Relaxed structures from a DFT study of these cases:
- an O vacancy near the interface of amorphous SiO2 on amorphous InGaZnO4
- an O vacancy with added H near the interface of amorphous SiO2 on amorphous InGaZnO4

They can include metastable forms and reference structures, such as a clean host or a free molecule. Learned potentials proposed many of the starting structures, and made any amorphous part.

A periodic cell (Ga20HIn20O149Si35Zn20, charge +3), relaxed in r2SCAN:
245
Lattice="11 0 0 0 11 0 0 0 26.3236" pbc="T T T"
Si 9.306 10.101 0.145
O 4.704 10.276 0.145
O 7.614 9.988 0.23
O 6.721 1.907 0.422
O 9.779 0.56 0.51
Zn 8.847 2.154 0.549
Zn 0.461 5.795 0.547
O 1.548 7.478 0.513
O 4.646 3.758 0.595
Ga 6.254 0.174 0.728
O 2.143 2.511 0.743
O 2.037 10.403 0.83
In 5.397 5.805 0.919
O 9.559 6.03 0.995
O 6.624 7.481 1.166
O 9.998 9.053 1.205
In 8.617 7.573 1.869
Ga 0.901 8.758 1.853
Zn 3.01 3.888 1.958
O 9.092 3.279 2.113
In 1.86 1.018 2.185
O 1.087 4.766 2.186
O 6.01 10.844 2.504
Zn 4.575 9.422 2.623
O 4.287 5.441 2.687
Ga 10.71 3.655 2.834
O 2.693 8.481 2.817
O 10.97 7.525 3.093
O 5.993 2.893 3.193
O 0.687 10.268 3.185
Zn 7.844 2.535 3.31
O 3.463 10.967 3.342
O 0.495 2.086 3.386
O 3.149 2.574 3.46
O 8.131 8.564 3.641
Zn 3.653 7.024 3.722
Ga 5.53 4.557 3.792
Zn 0.825 5.958 3.83
Zn 7.421 10.33 3.776
O 6.985 5.682 3.914
In 5.001 1.25 3.99
O 8.526 0.916 4.126
Ga 2.23 9.835 4.125
O 5.102 8.286 4.235
O 10.366 4.588 4.477
In 10.599 0.643 4.609
Zn 6.823 7.473 4.808
In 9.943 8.241 4.752
O 2.392 6.179 4.961
Ga 2.472 2.21 5.141
In 8.406 4.986 5.319
O 6.221 10.954 5.264
O 1.646 0.581 5.47
O 4.738 4.588 5.466
O 7.292 3.235 5.626
O 2.589 9.066 5.713
O 10.048 9.995 5.764
O 4.161 1.857 5.912
O 8.604 6.988 5.858
Zn 5.05 9.402 5.894
O 0.189 7.162 6.127
In 7.89 1.232 6.216
O 10.056 1.903 6.271
O 1.828 3.564 6.314
Zn 10.823 3.697 6.25
Ga 3.115 4.971 6.259
Ga 1.931 7.543 6.491
Ga 5.662 3.55 6.727
O 6.197 8.037 6.896
O 9.429 4.824 7.3
In 2.009 10.52 7.287
O 3.153 6.437 7.414
Ga 9.939 6.713 7.439
O 6.14 1.855 7.516
O 4.238 10.156 7.533
Ga 4.527 0.979 7.591
O 6.492 4.981 7.704
Zn 9.904 9.953 7.669
O 7.891 10.717 7.824
O 3.974 3.927 7.945
Zn 5.288 6.621 7.963
Ga 7.44 8.855 7.97
O 1.622 8.649 8.205
Zn 10.406 1.721 8.252
O 9.172 8.223 8.28
O 2.801 1.273 8.355
O 0.28 0.006 8.484
O 8.564 2.28 8.47
Ga 2.385 3.072 8.481
Ga 7.919 4.048 8.53
O 0.328 6.222 8.739
O 0.564 3.266 8.846
Ga 7.054 1.192 9.121
In 2.241 7 9.394
O 4.378 7.559 9.479
O 5.179 0.607 9.616
Ga 10.726 4.751 9.601
O 6.827 8.918 9.72
In 4.768 9.542 9.676
O 6.591 3.164 9.785
Zn 4.896 4.176 9.796
O 8.884 4.84 9.943
Zn 0.899 9.678 9.979
O 3.077 3.084 10.348
O 3.297 5.635 10.643
In 3.363 1.114 10.7
O 6.137 5.782 10.683
O 2.833 10.141 10.705
O 7.766 0.623 10.763
In 8.358 9.559 10.951
O 10.33 10.284 11.028
O 1.348 8.041 11.113
Ga 7.878 5.818 11.207
Ga 4.699 6.713 11.302
O 0.332 4.985 11.362
In 7.675 2.611 11.475
Zn 2.182 4.334 11.531
O 8.927 7.25 11.706
O 9.703 2.435 11.844
Ga 10.453 0.806 12.039
O 4.732 8.469 12.03
O 5.836 2.521 12.421
In 0.14 6.939 12.391
O 1.179 1.389 12.538
Zn 9.987 4.104 12.595
O 7.846 4.502 12.57
In 2.697 8.941 12.682
O 3.665 1.024 12.808
H 1.444 0.515 12.943
O 7.547 9.449 12.894
O 4.529 5.697 13.118
Si 5.108 1.458 13.434
O 2.172 6.924 13.432
O 2.34 4.276 13.493
Ga 5.74 9.105 13.522
Zn 8.464 7.85 13.58
O 9.829 0.045 13.653
O 5.928 0.11 13.705
O 1.298 10.085 13.738
In 5.962 4.218 13.752
O 10.32 5.503 13.795
O 10.336 8.355 13.803
Zn 7.866 0.14 13.921
Si 3.094 5.693 13.95
In 2.538 2.325 14.193
O 6.603 7.582 14.339
Si 10.797 9.835 14.274
O 7.881 2.088 14.436
O 4.088 9.202 14.498
O 4.686 2.516 14.603
Si 9.823 5.532 15.325
O 6.484 5.103 15.465
O 3.401 5.67 15.535
O 8.635 6.622 15.499
Si 8.863 2.535 15.554
Si 6.966 6.61 15.609
O 9.249 4.036 15.691
O 10.439 9.999 15.862
O 1.843 2 16.014
Si 4.051 9.677 16.073
O 0.086 5.784 16.238
O 5.41 10.533 16.292
O 9.723 1.528 16.399
O 2.755 10.569 16.405
O 7.915 10.751 16.519
Si 9.519 10.919 16.809
O 4.392 3.751 17.012
O 6.543 7.301 16.987
Si 2.401 0.989 17.144
Si 3.565 5.125 17.068
O 4.155 8.447 17.098
Si 6.494 0.171 17.277
O 6.295 1.795 17.307
O 2.082 4.916 17.685
Si 0.593 5.541 17.751
O 3.758 1.441 17.928
Si 4.943 2.542 17.918
Si 5.206 7.501 17.892
O 4.412 6.108 18.03
O 1.25 0.824 18.251
O 9.895 10.713 18.34
O 0.585 7.023 18.383
O 10.568 4.55 18.517
O 6.449 10.605 18.776
Si 10.93 0.689 19.159
O 10.096 2.068 19.301
O 5.76 8.122 19.281
O 5.35 3.095 19.38
O 2.62 8.119 19.679
Si 10.349 3.579 19.803
Si 1.174 7.405 19.828
Si 5.874 9.621 19.935
O 3.14 4.022 20.411
O 4.353 9.973 20.366
O 0.319 0.068 20.576
O 1.351 6.028 20.639
O 0.193 8.431 20.596
O 0.683 3.508 20.687
Si 4.719 3.853 20.664
O 9.114 4.115 20.715
O 5.29 5.358 20.873
Si 3.359 8.836 20.94
Si 1.804 4.562 21.119
O 6.749 9.755 21.271
Si 0.65 9.746 21.442
O 4.097 7.66 21.786
O 2.223 9.594 21.802
O 4.973 2.992 22.002
Si 5.05 6.39 22.101
Si 8.829 3.967 22.306
O 6.514 6.949 22.443
O 7.538 3.047 22.556
O 1.965 4.654 22.711
O 10.863 9.838 22.823
Si 6.768 10.366 22.798
O 6.083 0.829 22.864
O 8.927 8.047 22.877
Si 6.108 2.426 23
O 10.18 3.411 22.994
O 8.571 5.409 23.064
O 8.347 10.611 23.114
Si 7.883 6.886 23.253
O 4.406 5.539 23.352
Si 9.443 9.484 23.456
Si 2.953 5.032 23.915
O 6.09 9.383 23.867
O 5.755 2.872 24.524
Si 10.581 3.424 24.567
O 2.373 6.323 24.725
O 0.741 2.333 24.827
O 2.988 3.679 24.823
O 7.595 6.932 24.861
O 9.668 9.431 25.045
O 2.819 9.076 25.084
O 2.983 0.903 25.172
O 10.912 4.91 25.175
O 9.129 3.16 25.292
Si 2.244 2.358 25.444
In 8.713 5.253 25.633
In 6.191 8.447 25.646
Si 2.751 7.559 25.703
Si 3.117 10.451 25.924
Si 5.94 3.218 26.091
O 4.305 7.281 26.189
O 6.874 4.553 26.313

A periodic cell (Ga20HIn20O149Si35Zn20, charge +3), relaxed in r2SCAN:
245
Lattice="11 0 0 0 11 0 0 0 26.3236" pbc="T T T"
O 6.867 4.557 0.013
Si 9.28 10.104 0.15
O 7.588 9.994 0.239
O 4.679 10.283 0.166
O 6.7 1.912 0.408
O 9.754 0.568 0.482
Zn 0.455 5.802 0.546
O 1.536 7.487 0.516
Zn 8.826 2.164 0.558
O 4.628 3.771 0.588
Ga 6.233 0.185 0.732
O 2.137 2.518 0.749
O 2.012 10.413 0.836
In 5.386 5.814 0.922
O 9.557 6.036 1.004
O 6.627 7.479 1.164
O 9.98 9.069 1.219
In 8.617 7.573 1.891
Ga 0.888 8.771 1.857
Zn 3.003 3.894 1.967
O 9.074 3.285 2.121
In 1.858 1.029 2.196
O 1.081 4.773 2.183
O 6.008 10.859 2.51
Zn 4.568 9.437 2.611
O 4.284 5.446 2.69
Ga 10.7 3.663 2.829
O 2.679 8.49 2.813
O 10.953 7.536 3.098
O 5.988 2.897 3.187
O 0.68 10.271 3.199
Zn 7.843 2.547 3.345
O 3.462 10.977 3.343
O 0.476 2.088 3.371
O 3.145 2.583 3.473
Zn 3.65 7.036 3.712
O 8.125 8.567 3.657
Ga 5.535 4.563 3.788
Zn 0.819 5.97 3.824
Zn 7.418 10.335 3.777
O 6.988 5.692 3.917
In 5.006 1.255 4.004
O 8.527 0.914 4.135
Ga 2.232 9.84 4.125
O 5.093 8.3 4.216
O 10.364 4.602 4.47
In 10.601 0.647 4.614
Zn 6.81 7.478 4.81
In 9.941 8.258 4.767
O 2.39 6.191 4.951
Ga 2.495 2.213 5.162
In 8.402 4.994 5.331
O 6.223 10.951 5.269
O 1.654 0.591 5.469
O 4.75 4.593 5.464
O 7.303 3.228 5.606
O 2.605 9.074 5.713
O 10.034 10.01 5.787
O 4.178 1.86 5.939
O 8.614 6.992 5.873
Zn 5.033 9.412 5.885
O 0.196 7.183 6.137
In 7.899 1.226 6.227
Zn 10.842 3.713 6.229
Ga 3.125 4.984 6.24
O 10.068 1.924 6.259
O 1.846 3.576 6.319
Ga 1.94 7.553 6.492
Ga 5.67 3.546 6.727
O 6.188 8.025 6.856
O 9.453 4.817 7.295
In 2.033 10.536 7.282
O 3.151 6.434 7.408
Ga 9.944 6.716 7.443
O 6.171 1.858 7.521
O 4.246 10.17 7.537
Ga 4.55 0.993 7.653
O 6.537 4.976 7.681
Zn 9.91 9.96 7.704
O 7.89 10.708 7.836
O 4.014 3.94 7.946
Ga 7.432 8.848 7.923
Zn 5.31 6.601 7.96
Zn 10.449 1.738 8.222
O 1.653 8.656 8.211
O 9.159 8.221 8.286
O 2.805 1.287 8.377
O 0.31 0.02 8.463
O 8.597 2.251 8.476
Ga 2.422 3.096 8.482
Ga 7.955 4.026 8.513
O 0.33 6.238 8.748
O 0.6 3.275 8.845
Ga 7.073 1.169 9.148
In 2.261 6.986 9.392
O 4.399 7.543 9.465
O 5.185 0.63 9.629
Ga 10.755 4.749 9.599
O 6.788 8.879 9.665
In 4.758 9.554 9.669
O 6.64 3.155 9.768
Zn 4.928 4.113 9.829
O 8.909 4.839 9.929
Zn 0.928 9.636 9.944
O 3.148 3.116 10.339
In 3.203 1.121 10.742
O 3.269 5.668 10.702
O 6.132 5.731 10.711
O 2.907 10.099 10.712
O 7.82 0.595 10.812
O 10.255 10.139 10.843
In 8.333 9.416 10.889
O 1.373 8.034 11.11
Ga 7.89 5.799 11.184
Ga 4.705 6.717 11.28
O 0.377 4.975 11.358
In 7.687 2.62 11.472
Zn 2.222 4.297 11.569
Ga 10.38 0.736 11.726
O 8.91 7.242 11.69
O 1.192 1.177 11.804
O 9.72 2.433 11.769
O 4.742 8.448 12.037
O 5.801 2.602 12.352
In 0.16 6.936 12.368
H 1.467 0.586 12.54
Zn 10.048 4.072 12.563
O 7.894 4.506 12.568
In 2.703 8.946 12.675
O 7.535 9.416 12.85
O 3.556 1.28 12.918
O 4.559 5.731 13.144
O 9.862 0.084 13.443
Si 5.109 1.525 13.373
O 5.887 0.134 13.508
O 2.181 6.948 13.459
Ga 5.742 9.108 13.505
Zn 7.872 0.19 13.61
O 2.392 4.292 13.552
Zn 8.488 7.864 13.588
In 6.039 4.285 13.714
O 10.358 8.397 13.716
O 1.321 10.156 13.662
O 10.358 5.491 13.764
Si 3.127 5.741 13.968
Si 10.807 9.902 14.141
O 7.9 2.057 14.326
O 6.625 7.624 14.385
O 4.099 9.224 14.495
In 2.837 2.553 14.57
O 4.932 2.534 14.662
Si 9.842 5.509 15.286
Si 8.854 2.515 15.466
O 6.496 5.131 15.471
O 8.675 6.623 15.46
O 9.218 4.023 15.605
O 3.419 5.688 15.558
Si 7.008 6.628 15.624
O 10.399 10.065 15.721
O 1.839 1.964 16.146
Si 4.089 9.684 16.071
O 0.095 5.72 16.225
O 5.415 10.602 16.238
O 9.71 1.544 16.35
O 2.777 10.53 16.473
O 7.912 10.758 16.548
Si 9.516 10.93 16.744
O 4.327 3.724 17.001
O 6.638 7.281 17.037
Si 3.579 5.153 17.094
O 4.262 8.448 17.081
Si 2.436 0.929 17.248
Si 6.497 0.195 17.266
O 6.316 1.825 17.316
O 2.096 4.967 17.712
Si 0.58 5.529 17.752
Si 4.961 2.553 17.928
Si 5.281 7.496 17.905
O 3.812 1.412 17.97
O 4.476 6.103 18.034
O 9.96 10.686 18.252
O 1.321 0.767 18.382
O 0.52 7.014 18.378
O 10.579 4.511 18.507
O 6.4 10.612 18.759
Si 10.92 0.646 19.164
O 10.097 2.034 19.27
O 5.788 8.119 19.307
O 5.361 3.15 19.368
O 2.574 8.098 19.662
Si 10.35 3.539 19.793
Si 1.129 7.381 19.822
Si 5.851 9.633 19.933
O 4.315 9.957 20.33
O 3.132 4.009 20.414
O 0.197 0.019 20.603
O 1.318 5.99 20.606
O 0.156 8.388 20.619
O 0.681 3.465 20.686
Si 4.713 3.869 20.667
O 9.114 4.077 20.699
O 5.268 5.377 20.874
Si 3.319 8.829 20.914
Si 1.786 4.538 21.114
O 6.71 9.796 21.274
Si 0.603 9.713 21.457
O 4.057 7.665 21.775
O 2.188 9.6 21.77
O 4.979 2.994 21.991
Si 5.02 6.406 22.102
Si 8.823 3.961 22.292
O 6.479 6.97 22.448
O 7.54 3.031 22.549
O 1.945 4.663 22.705
Si 6.754 10.378 22.811
O 6.068 0.839 22.903
O 8.896 8.043 22.87
O 10.857 9.794 22.86
Si 6.105 2.437 23.006
O 10.173 3.422 22.996
O 8.544 5.41 23.019
O 8.339 10.61 23.11
Si 7.858 6.878 23.241
O 4.38 5.546 23.348
Si 9.418 9.469 23.468
Si 2.93 5.039 23.915
O 6.082 9.388 23.876
O 5.748 2.915 24.518
Si 10.564 3.434 24.572
O 2.357 6.331 24.727
O 0.723 2.342 24.839
O 2.968 3.683 24.818
O 7.577 6.913 24.851
O 2.804 9.085 25.09
O 9.621 9.403 25.058
O 2.966 0.909 25.176
O 10.895 4.922 25.175
O 9.111 3.171 25.295
Si 2.228 2.364 25.45
In 8.7 5.26 25.65
Si 2.739 7.567 25.706
In 6.193 8.446 25.651
Si 3.097 10.459 25.933
Si 5.926 3.232 26.093
O 4.294 7.289 26.19

A periodic cell (Ga20HIn20O149Si35Zn20, charge +1), relaxed in r2SCAN:
245
Lattice="11 0 0 0 11 0 0 0 26.3236" pbc="T T T"
O 6.87 4.571 0.006
Si 9.35 10.121 0.098
O 4.75 10.307 0.097
O 7.653 9.995 0.166
O 6.721 1.911 0.419
O 9.781 0.579 0.514
Zn 8.835 2.17 0.628
O 4.643 3.769 0.606
Zn 0.456 5.788 0.597
O 1.557 7.479 0.55
Ga 6.295 0.168 0.74
O 2.143 2.514 0.75
O 2.098 10.436 0.836
In 5.415 5.825 0.962
O 9.556 6.028 1.031
O 10.033 9.039 1.133
O 6.667 7.492 1.16
In 8.664 7.605 1.911
Ga 0.915 8.745 1.912
Zn 3.007 3.884 1.98
In 1.876 1.014 2.218
O 9.058 3.223 2.225
O 1.06 4.733 2.217
O 6.053 10.795 2.504
O 4.296 5.421 2.701
Zn 4.593 9.399 2.689
Ga 10.692 3.615 2.91
O 2.687 8.47 2.859
O 10.942 7.509 3.126
O 6.013 2.845 3.198
O 0.727 10.279 3.154
O 0.491 2.048 3.434
O 3.493 10.937 3.356
Zn 7.868 2.489 3.514
O 3.164 2.552 3.46
O 8.177 8.569 3.683
Ga 5.543 4.512 3.799
Zn 3.644 7.003 3.757
O 7.01 5.62 3.916
Zn 0.795 5.921 3.873
Zn 7.392 10.293 3.882
In 5.025 1.211 4.012
O 5.123 8.233 4.242
Ga 2.227 9.846 4.186
O 8.555 0.819 4.264
O 10.347 4.557 4.534
In 10.635 0.584 4.693
Zn 6.812 7.415 4.822
In 9.935 8.142 4.862
O 2.385 6.149 4.955
Ga 2.538 2.209 5.166
O 6.141 10.898 5.303
O 1.764 0.554 5.441
In 8.379 4.976 5.415
O 4.761 4.592 5.468
O 7.29 3.155 5.627
O 2.658 8.986 5.732
O 10.679 9.789 5.787
O 4.251 1.902 5.943
O 8.504 7.002 5.888
Zn 5.008 9.303 5.965
O 0.145 6.954 6.221
O 10.082 1.865 6.324
O 1.858 3.541 6.311
Zn 10.849 3.662 6.327
Ga 3.143 4.973 6.284
In 7.891 1.212 6.376
Ga 1.869 7.503 6.516
Ga 5.63 3.492 6.74
O 6.157 7.924 6.942
O 9.416 4.761 7.321
O 8.241 10.402 7.33
In 2.019 10.46 7.274
O 2.973 6.355 7.465
Ga 4.528 0.964 7.646
O 4.245 10.148 7.59
O 6.146 1.821 7.675
O 6.575 4.883 7.698
Ga 10.058 6.553 7.688
Zn 10.085 9.767 7.655
Ga 7.53 8.777 7.801
O 3.998 3.89 7.906
O 1.54 8.576 8.201
O 2.788 1.244 8.306
Zn 10.367 1.628 8.3
Zn 5.648 6.592 8.345
Ga 2.377 3.038 8.433
O 9.202 8.072 8.386
O 8.485 2.161 8.535
O 0.347 10.984 8.456
Ga 7.973 3.994 8.587
O 0.545 3.195 8.765
O 0.337 6.037 8.978
In 2.273 6.909 9.417
Ga 6.842 1.45 9.528
O 4.334 7.616 9.479
O 6.853 9.152 9.509
In 4.777 9.587 9.731
O 5.095 0.676 9.772
Zn 4.821 4.097 9.794
Ga 10.777 4.489 9.864
O 6.609 3.303 9.974
O 8.928 4.839 9.964
Zn 0.932 9.585 9.963
O 3.107 3.054 10.252
O 6.306 6.187 10.396
O 3.522 5.544 10.598
O 2.837 10.056 10.706
O 10.227 10.223 10.693
In 3.067 1.084 10.77
In 8.432 9.257 10.803
O 7.783 0.796 11.045
O 1.391 7.965 11.113
Ga 7.927 5.871 11.17
Ga 4.781 6.768 11.284
O 9.881 2.64 11.391
Ga 10.397 0.86 11.536
O 0.595 4.828 11.477
Zn 2.482 4.25 11.627
O 9.004 7.277 11.629
O 1.173 1.334 11.76
In 7.837 2.869 11.775
O 4.751 8.522 12.025
In 0.202 6.804 12.36
O 5.761 2.639 12.498
O 7.587 4.781 12.606
In 2.686 8.965 12.698
O 7.527 9.385 12.707
O 3.544 1.155 12.889
Zn 10.868 3.606 12.931
Zn 7.843 0.285 13.125
O 4.567 5.853 13.101
O 9.911 0.087 13.239
Si 5.026 1.51 13.423
O 5.891 0.152 13.54
O 2.498 4.276 13.529
O 2.177 6.977 13.469
Ga 5.754 9.186 13.506
Zn 8.513 7.889 13.565
O 10.417 8.405 13.552
O 10.296 5.431 13.657
In 1.608 1.52 13.842
In 5.899 4.334 13.809
O 1.323 10.254 13.801
O 8.224 2.11 13.86
Si 3.115 5.728 13.941
Si 10.742 9.905 14.032
O 6.645 7.777 14.451
O 4.072 9.276 14.494
O 4.908 2.466 14.774
Si 9.509 2.534 14.768
Si 9.782 5.423 15.183
H 4.051 2.454 15.266
O 8.654 6.603 15.354
O 9.165 3.958 15.486
O 6.367 5.252 15.511
O 3.463 5.761 15.529
Si 7.007 6.696 15.625
O 10.195 9.962 15.564
O 2.421 1.885 15.691
O 9.864 1.501 15.961
Si 4.081 9.695 16.082
O 0.024 5.69 16.157
O 5.356 10.677 16.261
Si 9.479 0.029 16.544
O 7.872 10.887 16.527
O 2.743 10.452 16.584
Si 2.514 1.005 17.048
O 4.368 3.767 17.028
Si 3.589 5.177 17.038
O 6.709 7.303 17.087
O 4.327 8.443 17.052
Si 6.477 0.258 17.263
O 6.276 1.862 17.399
O 2.09 4.97 17.631
Si 0.567 5.522 17.657
Si 5.315 7.489 17.901
O 1.21 1.155 17.975
O 3.766 1.465 17.982
Si 4.935 2.588 17.97
O 4.467 6.121 18.023
O 10.003 10.802 18.045
O 0.544 7.007 18.297
O 10.594 4.543 18.505
O 6.384 10.601 18.74
Si 10.965 0.77 18.919
O 10.07 2.072 19.268
O 5.768 8.113 19.329
O 5.307 3.16 19.431
O 2.572 8.069 19.644
Si 10.34 3.574 19.777
Si 1.101 7.393 19.752
Si 5.826 9.642 19.913
O 0.46 0.051 20.267
O 4.285 9.957 20.321
O 3.107 4.129 20.441
O 0.115 8.447 20.477
O 1.223 6.047 20.629
O 0.659 3.506 20.701
Si 4.679 3.921 20.699
O 9.107 4.104 20.704
O 5.297 5.406 20.906
Si 3.297 8.817 20.895
Si 1.738 4.607 21.128
Si 0.598 9.79 21.261
O 6.67 9.817 21.271
O 2.136 9.566 21.736
O 4.048 7.68 21.784
O 4.917 3.053 22.039
Si 5.027 6.439 22.123
Si 8.805 3.991 22.292
O 6.482 7.011 22.487
O 7.498 3.087 22.553
O 10.728 10.009 22.581
O 1.916 4.723 22.722
Si 6.686 10.403 22.804
O 6.01 0.873 22.872
O 8.911 8.109 22.863
Si 6.068 2.47 23.012
O 10.132 3.429 23.026
O 8.56 5.457 23.005
O 8.258 10.66 23.136
Si 7.886 6.929 23.243
O 4.375 5.576 23.362
Si 9.417 9.576 23.385
Si 2.923 5.064 23.925
O 6.022 9.407 23.868
O 5.746 2.911 24.541
Si 10.557 3.444 24.595
O 0.729 2.358 24.835
O 2.966 3.699 24.816
O 2.364 6.347 24.757
O 7.63 6.963 24.857
O 9.766 9.553 24.958
O 2.831 9.087 25.105
O 2.984 0.926 25.154
O 10.897 4.936 25.187
O 9.125 3.179 25.355
Si 2.236 2.372 25.451
In 8.707 5.282 25.666
Si 2.756 7.577 25.739
In 6.195 8.468 25.652
Si 3.151 10.478 25.922
Si 5.939 3.23 26.113
O 4.312 7.292 26.218

A periodic cell (Ga20HIn20O149Si35Zn20, charge +1), relaxed in r2SCAN:
245
Lattice="11 0 0 0 11 0 0 0 26.3236" pbc="T T T"
O 4.767 10.311 0.045
Si 9.334 10.098 0.11
O 7.64 9.985 0.174
O 6.726 1.908 0.406
O 9.78 0.565 0.473
O 1.551 7.489 0.528
Zn 8.844 2.162 0.599
O 4.647 3.768 0.576
Zn 0.457 5.789 0.574
Ga 6.291 0.169 0.726
O 2.161 2.518 0.719
O 2.125 10.446 0.812
In 5.413 5.818 0.936
O 9.554 6.031 0.995
O 6.654 7.489 1.153
O 10.013 9.041 1.171
In 8.644 7.581 1.901
Ga 0.915 8.723 1.908
Zn 3.012 3.881 1.962
In 1.901 1.013 2.19
O 9.056 3.227 2.191
O 1.066 4.733 2.191
O 6.059 10.781 2.488
O 4.307 5.411 2.685
Zn 4.617 9.376 2.692
O 2.713 8.456 2.839
Ga 10.696 3.611 2.868
O 10.965 7.483 3.108
O 0.742 10.258 3.132
O 6.013 2.838 3.173
O 3.515 10.928 3.334
O 0.479 2.03 3.362
O 3.158 2.541 3.437
Zn 7.87 2.481 3.477
Zn 3.664 6.991 3.748
O 8.175 8.54 3.684
Ga 5.551 4.503 3.786
O 7.016 5.614 3.916
Zn 0.817 5.901 3.871
Zn 7.41 10.278 3.852
In 5.042 1.199 4
O 8.563 0.813 4.229
Ga 2.249 9.841 4.154
O 5.139 8.219 4.255
O 10.361 4.536 4.504
In 10.645 0.586 4.645
In 9.957 8.137 4.827
O 2.411 6.135 4.944
Zn 6.833 7.395 4.851
Ga 2.552 2.201 5.153
O 6.175 10.885 5.282
O 1.758 0.548 5.399
In 8.395 4.939 5.392
O 4.765 4.569 5.456
O 7.296 3.132 5.595
O 2.644 8.995 5.712
O 10.607 9.813 5.767
O 4.259 1.883 5.915
O 8.565 6.955 5.876
Zn 5.049 9.303 5.961
O 0.186 6.97 6.173
In 7.917 1.199 6.346
O 10.112 1.842 6.301
O 1.864 3.536 6.283
Zn 10.865 3.64 6.294
Ga 3.153 4.953 6.282
Ga 1.907 7.496 6.494
Ga 5.64 3.476 6.724
O 6.2 7.916 6.945
In 1.99 10.463 7.243
O 9.454 4.747 7.3
O 3.022 6.36 7.444
O 8.181 10.455 7.458
Ga 4.505 0.947 7.636
O 6.137 1.792 7.624
Ga 10.042 6.57 7.593
Zn 10.045 9.789 7.63
O 4.255 10.124 7.568
O 6.594 4.875 7.659
O 4.002 3.868 7.912
Ga 7.535 8.774 7.863
O 2.757 1.222 8.228
O 1.587 8.591 8.2
Zn 10.373 1.631 8.301
Zn 5.663 6.568 8.334
O 9.231 8.084 8.322
O 8.498 2.179 8.456
Ga 2.395 2.995 8.458
O 0.319 10.961 8.469
Ga 7.982 3.994 8.573
O 0.566 3.19 8.786
O 0.358 6.08 8.9
Ga 6.841 1.425 9.41
In 2.296 6.92 9.385
O 4.359 7.601 9.488
O 6.849 9.054 9.577
O 5.05 0.674 9.722
In 4.775 9.583 9.697
Zn 4.847 4.06 9.816
Ga 10.78 4.56 9.764
O 6.632 3.262 9.917
O 8.942 4.839 9.94
Zn 0.932 9.602 9.947
O 3.13 3.009 10.268
O 6.299 6.066 10.388
O 3.497 5.542 10.581
O 2.858 10.082 10.796
O 7.721 0.68 10.869
In 8.371 9.573 10.854
O 10.322 10.256 10.858
In 3.196 1.099 10.993
O 1.388 7.967 11.095
Ga 7.932 5.814 11.194
Ga 4.817 6.706 11.281
O 0.513 4.838 11.444
O 9.8 2.534 11.452
Zn 2.386 4.277 11.523
O 8.97 7.269 11.638
Ga 10.548 0.871 11.719
In 7.741 2.696 11.764
O 1.269 1.469 11.959
O 4.824 8.475 12.009
O 5.701 2.52 12.348
In 0.127 6.833 12.304
O 7.606 4.652 12.59
In 2.762 8.84 12.629
O 7.628 9.482 12.816
Zn 10.642 3.671 12.869
O 3.555 1.183 13.11
O 4.606 5.759 13.08
O 10.029 0.094 13.405
O 2.202 6.892 13.39
Si 5.093 1.553 13.538
O 2.515 4.221 13.465
Zn 8.507 7.846 13.511
Ga 5.793 9.198 13.483
O 5.904 0.131 13.581
Zn 7.894 0.244 13.584
O 10.414 8.393 13.615
O 10.238 5.497 13.661
O 8.241 2.095 13.942
In 1.805 2.211 13.912
In 5.97 4.223 13.899
Si 3.163 5.679 13.902
O 1.406 10.02 14.018
Si 10.742 9.851 14.172
O 6.655 7.745 14.357
O 4.101 9.207 14.471
O 5.157 2.523 14.804
Si 9.539 2.583 14.824
H 1.89 10.23 14.867
Si 9.763 5.475 15.204
O 8.648 6.657 15.414
O 9.151 4.007 15.527
O 6.365 5.305 15.543
O 3.432 5.724 15.492
Si 6.991 6.746 15.61
O 10.276 9.957 15.714
O 2 2.069 15.894
O 9.888 1.534 16.016
Si 4.104 9.726 16.026
O 0.038 5.735 16.139
O 5.398 10.653 16.235
O 2.733 10.588 16.271
O 7.894 10.906 16.445
Si 9.499 0.07 16.608
Si 2.442 1.054 17.035
O 4.371 3.797 17.048
Si 3.583 5.182 17.019
O 6.616 7.472 17
O 4.199 8.555 17.113
Si 6.506 0.261 17.233
O 6.3 1.853 17.39
O 2.086 4.999 17.627
Si 0.574 5.574 17.644
O 3.773 1.434 17.877
Si 4.934 2.574 17.909
Si 5.249 7.569 17.87
O 4.441 6.182 17.964
O 1.28 0.883 18.134
O 9.911 10.84 18.138
O 0.574 7.066 18.274
O 10.579 4.623 18.499
O 6.444 10.585 18.702
Si 10.939 0.75 19.008
O 10.128 2.131 19.215
O 5.746 8.132 19.309
O 5.286 3.096 19.404
O 2.602 8.148 19.606
Si 1.149 7.437 19.726
Si 10.343 3.629 19.754
Si 5.866 9.658 19.893
O 4.338 10.006 20.324
O 0.299 0.086 20.422
O 3.105 4.071 20.434
O 0.157 8.461 20.485
O 1.316 6.08 20.576
O 0.647 3.564 20.689
Si 4.682 3.879 20.669
O 9.097 4.119 20.687
O 5.27 5.383 20.857
Si 3.333 8.866 20.871
Si 1.761 4.629 21.104
O 6.729 9.819 21.239
Si 0.608 9.784 21.32
O 4.061 7.693 21.739
O 2.176 9.625 21.71
O 4.943 3.032 22.019
Si 5.022 6.431 22.067
Si 8.813 3.983 22.277
O 6.489 6.983 22.418
O 7.521 3.062 22.531
O 1.913 4.756 22.698
O 10.809 9.89 22.695
Si 6.742 10.389 22.78
O 6.055 0.853 22.867
O 8.908 8.072 22.853
Si 6.091 2.452 22.994
O 10.147 3.429 23.001
O 8.55 5.434 23.015
O 8.318 10.636 23.113
Si 7.863 6.908 23.224
O 4.375 5.588 23.322
Si 9.434 9.515 23.412
O 6.079 9.376 23.829
Si 2.93 5.076 23.899
O 5.765 2.904 24.52
Si 10.569 3.443 24.572
O 2.373 6.351 24.744
O 0.742 2.36 24.81
O 2.978 3.704 24.778
O 7.584 6.942 24.833
O 9.723 9.464 24.993
O 2.998 0.932 25.118
O 2.838 9.091 25.079
O 10.904 4.936 25.165
O 9.136 3.174 25.328
Si 2.251 2.377 25.421
In 8.708 5.277 25.63
In 6.189 8.471 25.637
Si 2.757 7.585 25.722
Si 3.164 10.486 25.89
Si 5.948 3.226 26.093
O 4.311 7.298 26.207
O 6.881 4.564 26.318
